Relaxed structures: NaAlPo2

Films of NaAlPo2 with (101) faces were cut to different thicknesses. Each has the bulk's composition, and bare surfaces. Indices refer to the conventional cell of the ordered crystal (I4/mcm). The in-plane lattice was held at the bulk's, and all atoms relaxed.

The (101) surface of NaAlPo2 (I4/mcm), 5.3 Å film, relaxed in PBEsol (VASP):
8
Lattice="6.8406 0.0006 0 -1.7667 6.6085 0 0 0 16.4098" pbc="T T F"
Po 4.272 3.792 6.336
Na 0.91 4.73 6.877
Po 1.101 1.174 7.248
Al 5.56 2.16 8.115
Al 4.816 5.631 8.295
Po 4.201 0.008 9.162
Na 2.625 3.06 9.532
Po -0.737 3.998 10.073

The (101) surface of NaAlPo2 (I4/mcm), 8.0 Å film, relaxed in PBEsol (VASP):
12
Lattice="6.8406 0.0006 0 -1.7667 6.6085 0 0 0 19.0799" pbc="T T F"
Po 4.172 3.772 6.258
Na 0.458 4.568 6.809
Po 1.069 1.105 7.268
Al 5.286 1.738 7.337
Po 4.213 0.056 9.156
Na 2.672 3.244 9.54
Al -1.672 6.495 9.54
Po -0.806 3.909 9.924
Al 0.542 5.38 11.743
Po 1.02 1.142 11.812
Na 4.524 1.447 12.271
Po 2.794 4.829 12.822

The (101) surface of NaAlPo2 (I4/mcm), 8.0 Å film, relaxed in r2SCAN (VASP):
12
Lattice="6.9601 0.0107 0 -1.7879 6.7265 0 0 0 19.0799" pbc="T T F"
Po 4.309 3.686 6.106
Na 0.325 4.68 6.789
Al 5.431 1.703 7.239
Po 1.099 1.143 7.253
Po 4.391 0.097 9.125
Na 2.772 3.37 9.54
Al -1.644 6.673 9.54
Po -0.808 4.089 9.955
Po 1.053 1.179 11.827
Al 0.474 5.508 11.841
Na 4.67 1.345 12.291
Po 2.68 4.936 12.974

The (101) surface of NaAlPo2 (I4/mcm), 10.7 Å film, relaxed in PBEsol (VASP):
16
Lattice="6.8406 0.0006 0 -1.7667 6.6085 0 0 0 21.75" pbc="T T F"
Po 4.228 3.901 6.256
Na 0.518 4.765 6.782
Po 1.106 1.265 7.252
Al 5.354 1.963 7.515
Po 4.206 0.19 9.202
Na 2.767 3.398 9.339
Al -1.666 6.551 9.436
Po -0.693 4.03 9.902
Po 0.923 1.046 11.848
Al 0.128 5.134 12.314
Na 4.303 1.679 12.411
Po 2.864 4.887 12.548
Al 1.716 3.114 14.235
Po -0.877 3.812 14.498
Na 6.552 0.312 14.968
Po 2.842 1.176 15.494

The (101) surface of NaAlPo2 (I4/mcm), 10.7 Å film, relaxed in r2SCAN (VASP):
16
Lattice="6.9601 0.0107 0 -1.7879 6.7265 0 0 0 21.75" pbc="T T F"
Po 4.337 3.605 6.028
Na 0.282 4.713 6.769
Po 1.116 1.124 7.217
Al 5.452 1.651 7.233
Po 4.384 0.067 9.11
Na 2.928 3.367 9.15
Al -1.64 6.62 9.485
Po -0.736 4.078 9.94
Po 0.977 1.091 11.81
Al 0.092 5.275 12.265
Na 4.272 1.813 12.6
Po 2.817 5.113 12.64
Al 1.749 3.529 14.517
Po -0.876 4.046 14.533
Na -0.041 0.456 14.981
Po 2.864 1.575 15.722
